Relaxed structures: Fr2WBr6

The outermost plane of Br on both faces of a (111) film of Fr2WBr6 was replaced by Cl or I. The film has 18 atoms in its cell. They relaxed, at the in-plane lattice that an earlier step gave it.

A (111) film of Fr2WBr6, about 12 Å thick (on the ordered crystal's own axes), relaxed in PBEsol (our DFT code):
18
Lattice="7.5572 0 0 -3.7786 6.5447 0 0 0 22.2563" pbc="T T F"
Fr 0 0 6.587
Br -1.783 3.334 6.588
Br 1.783 3.334 6.588
Br 0 6.422 6.588
W 0 4.363 8.037
Br 0 2.305 9.496
Br -1.782 5.392 9.496
Br 1.782 5.392 9.496
Fr 3.779 2.182 9.577
Fr 0 4.363 12.679
Br 1.996 1.153 12.76
Br 5.561 1.153 12.76
Br 3.779 4.24 12.76
W 3.779 2.182 14.219
Fr 0 0 15.669
Br 3.779 0.123 15.668
Br 1.996 3.211 15.668
Br 5.562 3.211 15.668

A (111) film of Fr2WBr6, about 12 Å thick (on the ordered crystal's own axes), relaxed in BEEF-vdW (VASP):
18
Lattice="7.5572 0 0 -3.7786 6.5447 0 0 0 22.2563" pbc="T T F"
Fr 0 0 6.046
Br -1.805 3.321 6.245
Br 1.805 3.321 6.245
Br 0 6.447 6.245
W 0 4.363 7.724
Br 0 2.282 9.228
Br -1.803 5.404 9.228
Br 1.803 5.404 9.228
Fr 3.779 2.182 9.548
Fr 0 4.363 12.709
Br 1.976 1.141 13.028
Br 5.581 1.141 13.028
Br 3.779 4.263 13.028
W 3.779 2.182 14.532
Br 3.779 0.098 16.011
Br 1.974 3.224 16.011
Br 5.583 3.224 16.011
Fr 0 0 16.21

A (111) film of Fr2WBr6, about 12 Å thick (on the ordered crystal's own axes), relaxed in r2SCAN (our DFT code):
18
Lattice="7.5572 0 0 -3.7786 6.5447 0 0 0 22.2563" pbc="T T F"
Fr 0 0 6.376
Br -1.794 3.328 6.462
Br 1.794 3.328 6.462
Br 0 6.434 6.462
W 0 4.363 7.919
Br 0 2.297 9.395
Br -1.79 5.396 9.395
Br 1.79 5.396 9.395
Fr 3.779 2.182 9.567
Fr 0 4.363 12.69
Br 1.989 1.148 12.861
Br 5.568 1.148 12.861
Br 3.779 4.248 12.861
W 3.779 2.182 14.337
Br 3.779 0.11 15.794
Br 1.985 3.217 15.794
Br 5.572 3.217 15.794
Fr 0 0 15.88

A (111) film of Fr2WBr6, about 12 Å thick (on the ordered crystal's own axes), with Cl for the outermost Br, relaxed in PBEsol (our DFT code):
18
Lattice="7.5572 0 0 -3.7786 6.5447 0 0 0 22.083" pbc="T T F"
Fr 0 0 6.594
Cl -1.675 3.396 6.656
Cl 1.675 3.396 6.656
Cl 0 6.298 6.656
W 0 4.363 8.019
Fr 3.779 2.182 9.409
Br 0 2.304 9.472
Br -1.783 5.393 9.472
Br 1.783 5.393 9.472
Br 1.996 1.152 12.611
Br 5.562 1.152 12.611
Br 3.779 4.24 12.611
Fr 0 4.363 12.674
W 3.779 2.182 14.064
Cl 3.779 0.247 15.427
Cl 2.103 3.149 15.427
Cl 5.454 3.149 15.427
Fr 0 0 15.489

A (111) film of Fr2WBr6, about 12 Å thick (on the ordered crystal's own axes), with Cl for the outermost Br, relaxed in BEEF-vdW (VASP):
18
Lattice="7.5572 0 0 -3.7786 6.5447 0 0 0 22.083" pbc="T T F"
Fr 0 0 6.041
Cl -1.704 3.379 6.315
Cl 1.704 3.379 6.315
Cl 0 6.331 6.315
W 0 4.363 7.693
Br 0 2.282 9.194
Br -1.802 5.404 9.194
Br 1.802 5.404 9.194
Fr 3.779 2.182 9.401
Fr 0 4.363 12.682
Br 1.976 1.141 12.889
Br 5.581 1.141 12.889
Br 3.779 4.263 12.889
W 3.779 2.182 14.39
Cl 3.779 0.214 15.768
Cl 2.074 3.166 15.768
Cl 5.483 3.166 15.768
Fr 0 0 16.042

A (111) film of Fr2WBr6, about 12 Å thick (on the ordered crystal's own axes), with Cl for the outermost Br, relaxed in r2SCAN (our DFT code):
18
Lattice="7.5572 0 0 -3.7786 6.5447 0 0 0 22.083" pbc="T T F"
Fr 0 0 6.383
Cl -1.686 3.39 6.533
Cl 1.686 3.39 6.533
Cl 0 6.31 6.533
W 0 4.363 7.902
Fr 3.779 2.182 9.4
Br 0 2.295 9.372
Br -1.791 5.397 9.372
Br 1.791 5.397 9.372
Br 1.988 1.148 12.711
Br 5.57 1.148 12.711
Br 3.779 4.25 12.711
Fr 0 4.363 12.683
W 3.779 2.182 14.181
Cl 3.779 0.234 15.55
Cl 2.092 3.155 15.55
Cl 5.465 3.155 15.55
Fr 0 0 15.7

A (111) film of Fr2WBr6, about 12 Å thick (on the ordered crystal's own axes), with I for the outermost Br, relaxed in PBEsol (our DFT code):
18
Lattice="7.5572 0 0 -3.7786 6.5447 0 0 0 22.083" pbc="T T F"
I 3.779 0.008 6.271
I 1.896 3.268 6.271
I 5.661 3.268 6.271
Fr 0 0 6.466
W 0 4.363 7.848
Br 0 2.305 9.334
Br -1.782 5.392 9.334
Br 1.782 5.392 9.334
Fr 3.779 2.182 9.59
Fr 0 4.363 12.493
Br 1.997 1.153 12.749
Br 5.561 1.153 12.749
Br 3.779 4.239 12.749
W 3.779 2.182 14.235
Fr 0 0 15.617
I -1.882 3.276 15.812
I 1.882 3.276 15.812
I 0 6.537 15.812

A (111) film of Fr2WBr6, about 12 Å thick (on the ordered crystal's own axes), with I for the outermost Br, relaxed in BEEF-vdW (VASP):
18
Lattice="7.5572 0 0 -3.7786 6.5447 0 0 0 22.083" pbc="T T F"
I 3.779 0.009 5.946
I 1.897 3.268 5.946
I 5.66 3.268 5.946
Fr 0 0 6.006
W 0 4.363 7.571
Br 0 2.276 9.1
Br -1.808 5.407 9.1
Br 1.808 5.407 9.1
Fr 3.779 2.182 9.569
Fr 0 4.363 12.514
Br 1.971 1.138 12.984
Br 5.586 1.138 12.984
Br 3.779 4.269 12.984
W 3.779 2.182 14.512
Fr 0 0 16.077
I -1.881 3.277 16.137
I 1.881 3.277 16.137
I 0 6.536 16.137

A (111) film of Fr2WBr6, about 12 Å thick (on the ordered crystal's own axes), with I for the outermost Br, relaxed in r2SCAN (our DFT code):
18
Lattice="7.5572 0 0 -3.7786 6.5447 0 0 0 22.083" pbc="T T F"
I 3.779 0.006 6.131
I 1.895 3.269 6.131
I 5.662 3.269 6.131
Fr 0 0 6.272
W 0 4.363 7.728
Br 0 2.295 9.235
Br -1.791 5.397 9.235
Br 1.791 5.397 9.235
Fr 3.779 2.182 9.59
Fr 0 4.363 12.493
Br 1.987 1.147 12.848
Br 5.57 1.147 12.848
Br 3.779 4.25 12.848
W 3.779 2.182 14.355
Fr 0 0 15.811
I -1.884 3.276 15.952
I 1.884 3.276 15.952
I 0 6.538 15.952
